Relaxed crystal structures

Y2SeS (R3m), relaxed in r2SCAN:
{"group": "R3m", "cell": {"a": 3.909, "c": 20.608}, "sites": [["Y", "3a", 0, 0, 0], ["Y", "3a", 0, 0, 0.1851], ["Se", "3a", 0, 0, 0.4244], ["S", "3a", 0, 0, 0.5951]]}

Y2TeS (R3m), relaxed in r2SCAN:
{"group": "R3m", "cell": {"a": 4.03, "c": 21.335}, "sites": [["Y", "3a", 0, 0, 0], ["Y", "3a", 0, 0, 0.1951], ["Te", "3a", 0, 0, 0.4301], ["S", "3a", 0, 0, 0.6006]]}

Y2TeSe (R3m), relaxed in r2SCAN:
{"group": "R3m", "cell": {"a": 4.039, "c": 22.901}, "sites": [["Y", "3a", 0, 0, 0], ["Y", "3a", 0, 0, 0.16], ["Se", "3a", 0, 0, 0.4112], ["Te", "3a", 0, 0, 0.5813]]}

Y2TeSe (R3m), relaxed in r2SCAN:
{"group": "R3m", "cell": {"a": 4.111, "c": 21.793}, "sites": [["Y", "3a", 0, 0, 0], ["Y", "3a", 0, 0, 0.1877], ["Te", "3a", 0, 0, 0.4261], ["Se", "3a", 0, 0, 0.5965]]}

Y2SeS (R3m), relaxed in r2SCAN:
{"group": "R3m", "cell": {"a": 3.891, "c": 20.977}, "sites": [["Y", "3a", 0, 0, 0], ["Y", "3a", 0, 0, 0.17], ["S", "3a", 0, 0, 0.4165], ["Se", "3a", 0, 0, 0.5868]]}
